Relaxed structures from a DFT study of La in place of Hf paired with a vacancy of O at the 180° domain wall on (100) in polar orthorhombic (Pca21) HfO2

They can include metastable forms and reference structures, such as a clean host or a free molecule. Learned potentials proposed many of the starting structures, and made any amorphous part.

The defect with the wall at one place (Hf63LaO127, charge +1), relaxed in r2SCAN+rVV10:
191
Lattice="5.0433 5.0175 0 -5.0433 5.0175 0 -0.0796 -0.0986 41.7542" pbc="T T T"
Hf -4.945 4.918 0.185
Hf 0.099 4.918 0.185
O -2.8 5.765 0.608
O 2.244 5.765 0.608
O -1.24 3.401 1.258
O -1.24 8.419 1.258
O 1.279 3.585 1.364
O 1.279 8.602 1.364
O -0.48 0.783 1.945
O -0.48 5.801 1.945
Hf -2.412 4.884 2.445
Hf 2.631 4.884 2.445
Hf 0.062 2.56 2.783
Hf 0.062 7.577 2.783
O -3.092 6.621 3.238
O 1.951 6.622 3.238
O 3.865 3.94 3.85
O -1.178 3.94 3.85
O -3.707 3.923 3.975
O 1.337 3.923 3.976
O -0.606 1.584 4.523
O -0.606 6.601 4.523
Hf -2.45 2.561 5.039
Hf -2.45 7.578 5.039
Hf 0.072 4.888 5.384
Hf 0.072 9.905 5.384
O -3.133 5.868 5.877
O 1.91 5.868 5.876
O -1.195 3.518 6.439
O -1.194 8.536 6.438
O 1.328 3.523 6.59
O 1.328 8.541 6.59
O -0.618 0.853 7.132
O -0.618 5.87 7.132
Hf -2.458 4.897 7.645
Hf 2.585 4.897 7.645
Hf 0.059 2.565 7.986
Hf 0.059 7.582 7.986
O -3.148 6.604 8.496
O 1.896 6.605 8.496
O -1.204 3.938 9.045
O 3.84 3.938 9.041
O -3.726 3.938 9.2
O 1.317 3.937 9.201
O -0.633 1.592 9.742
O -0.633 6.608 9.741
Hf -2.469 2.569 10.251
Hf 2.575 2.568 10.251
Hf 0.049 4.899 10.591
Hf 0.05 9.919 10.589
O -3.162 5.884 11.111
O 1.881 5.883 11.109
O -1.214 8.555 11.646
O -1.214 3.534 11.656
O 1.308 3.532 11.816
O 1.308 8.55 11.81
O -0.642 0.868 12.354
O -0.645 5.884 12.351
Hf -2.48 4.909 12.857
Hf 2.565 4.909 12.856
Hf 0.039 2.576 13.2
Hf 0.039 7.594 13.192
O -3.175 6.61 13.727
O 1.874 6.616 13.722
O 3.822 3.942 14.245
O -1.225 3.945 14.272
O -3.747 3.958 14.417
O 1.297 3.951 14.43
O -0.659 1.603 14.977
O -0.652 6.606 14.96
Hf -2.495 2.577 15.459
Hf 2.563 2.58 15.459
Hf -5.007 4.917 15.803
Hf 0.027 4.906 15.808
O 1.852 5.893 16.336
O -3.189 5.914 16.36
O -1.214 8.576 16.822
O -1.238 3.537 16.9
O 1.301 3.527 17.047
O 1.291 8.54 16.998
O -0.633 0.865 17.642
O -0.683 5.892 17.583
Hf -2.523 4.914 18.074
Hf 2.558 4.893 18.057
Hf 0.005 2.64 18.437
Hf 0.064 7.566 18.385
O 1.865 6.545 18.98
O -3.269 6.527 19.109
O 3.738 3.787 19.374
O -3.697 3.855 19.537
O -1.239 4.12 19.53
O 1.282 3.953 19.672
O -0.715 1.891 20.217
O -0.536 6.679 20.335
Hf -2.53 2.596 20.689
Hf 2.607 2.585 20.716
Hf 0.047 4.897 21.039
La -5.016 5.006 21.005
O 1.986 5.841 21.609
O -2.945 5.97 21.821
O 1.293 3.522 22.249
O -1.226 3.566 22.174
O -1.276 8.456 22.303
O 1.377 8.498 22.351
O -0.555 5.755 23.127
O -0.61 0.85 23.329
Hf -2.482 4.864 23.4
Hf 2.565 4.899 23.382
Hf 0.081 2.681 23.605
Hf 0.112 7.56 23.667
O 2.055 6.684 24.148
O -3.328 6.581 24.476
O -1.266 3.592 24.924
O -3.807 4.068 24.904
O 1.219 4.075 24.869
O -1.309 8.715 24.86
O 0.171 6.765 25.671
Hf 2.497 2.569 26.034
Hf 2.298 7.503 25.988
Hf -0.115 4.87 26.31
Hf -0.094 9.717 26.34
O 3.183 5.814 26.645
O -2.006 5.765 26.735
O 1.199 3.443 27.35
O -1.338 3.517 27.53
O -1.302 8.545 27.546
O 1.175 8.465 27.455
O 0.619 0.892 27.84
O 0.646 5.809 28.044
Hf -2.598 4.849 28.574
Hf 2.44 4.858 28.6
Hf -0.077 2.534 28.902
Hf -0.057 7.511 28.971
O -1.906 6.566 29.379
O 3.133 6.562 29.369
O 1.189 3.902 29.949
O -3.865 3.918 29.968
O -1.333 3.884 30.113
O 3.704 3.88 30.122
O 0.618 1.52 30.589
O 0.63 6.553 30.656
Hf -2.589 2.54 31.203
Hf 2.438 2.524 31.192
Hf -0.083 4.853 31.543
Hf -0.081 9.877 31.539
O -1.917 5.833 32.006
O 3.129 5.842 32.006
O 1.172 3.477 32.554
O 1.178 8.498 32.565
O -1.345 3.494 32.721
O -1.348 8.511 32.719
O 0.604 0.833 33.244
O 0.596 5.837 33.261
Hf -2.609 4.861 33.807
Hf 2.435 4.86 33.803
Hf -0.094 2.526 34.15
Hf -0.095 7.544 34.146
O -1.936 6.577 34.621
O 3.109 6.575 34.621
O -3.882 3.909 35.17
O 1.163 3.906 35.169
O -1.357 3.904 35.324
O 3.686 3.904 35.323
O 0.582 1.553 35.875
O 0.581 6.574 35.877
Hf -2.626 2.542 36.409
Hf 2.418 2.543 36.409
Hf -0.106 4.87 36.755
Hf -0.106 9.886 36.756
O -1.952 5.84 37.232
O 3.091 5.84 37.232
O 1.15 3.501 37.783
O 1.15 8.518 37.784
O -1.377 3.49 37.913
O -1.377 8.508 37.913
O 0.533 0.808 38.518
O 0.533 5.825 38.518
Hf -2.617 4.865 39.011
Hf 2.426 4.865 39.011
Hf -0.149 2.542 39.348
Hf -0.149 7.56 39.349
O -2.085 6.65 39.812
O 2.958 6.65 39.812
O -3.833 3.836 40.397
O 1.21 3.836 40.397
O -1.311 4.03 40.501
O 3.732 4.03 40.501
O 0.228 1.655 41.152
O 0.228 6.673 41.153
Hf -2.655 2.503 41.61
Hf 2.388 2.503 41.61
